Relaxed point defects in NiAlGe (F-43m)

Each is one defect in a periodic cell, named by the atoms that it adds and removes. Nearby atoms may have rearranged, and its site needn't be the most stable one. Unless it was free, the lattice is the bulk crystal's, which may come from another functional.

One interstitial H atom (Al16Ge16HNi16), relaxed in PBEsol with the lattice free:
49
Lattice="-5.6124 5.6124 5.5549 -5.6043 -5.6043 5.555 5.6043 5.6043 5.5549" pbc="T T T"
Ni -2.783 -0.009 2.758
Ni 0.001 2.774 2.758
Al -4.144 -1.371 4.167
Al -1.392 1.381 4.158
Ge -1.396 4.171 4.16
Al 1.395 4.168 4.158
Ni -2.79 2.774 5.555
Ni 0.002 5.566 5.555
Ge -4.206 -1.433 6.912
Al -4.204 1.375 6.929
Ge -1.396 1.377 6.948
Ge -4.206 4.177 6.926
Al -1.398 4.174 6.948
Ge 1.399 4.172 6.948
Al -4.217 6.993 6.923
Ge -1.401 6.982 6.926
Al 1.401 6.98 6.929
Ni -2.819 -0.046 8.313
Ni -5.607 2.778 8.311
Ni -2.825 5.601 8.304
Ni -0.003 8.383 8.311
Ni 0.001 2.774 8.397
Ge -9.729 1.296 9.736
Al -1.458 1.315 9.722
Al -6.978 1.371 9.706
Ge -4.217 1.372 9.708
Ge -6.997 4.185 9.708
Al -4.236 4.186 9.706
Ge -1.485 4.261 9.736
Ge -4.214 6.99 9.715
Al -1.411 7.012 9.706
Ge 1.403 6.992 9.708
Ge -1.409 9.773 9.708
Al 1.405 9.754 9.706
H 0.001 2.774 9.891
Ni -8.397 2.776 11.086
Ni -2.817 2.781 11.086
Ni -5.612 5.595 11.11
Ni -0.006 5.593 11.086
Ni -2.819 8.388 11.11
Ni 0 11.172 11.086
Ge -1.396 1.377 12.467
Al -7.011 4.181 12.484
Ge -4.209 4.179 12.481
Al -1.392 4.168 12.478
Al -4.211 6.987 12.503
Ge -1.403 6.985 12.481
Al -1.406 9.786 12.484
Ni -2.785 5.561 13.859
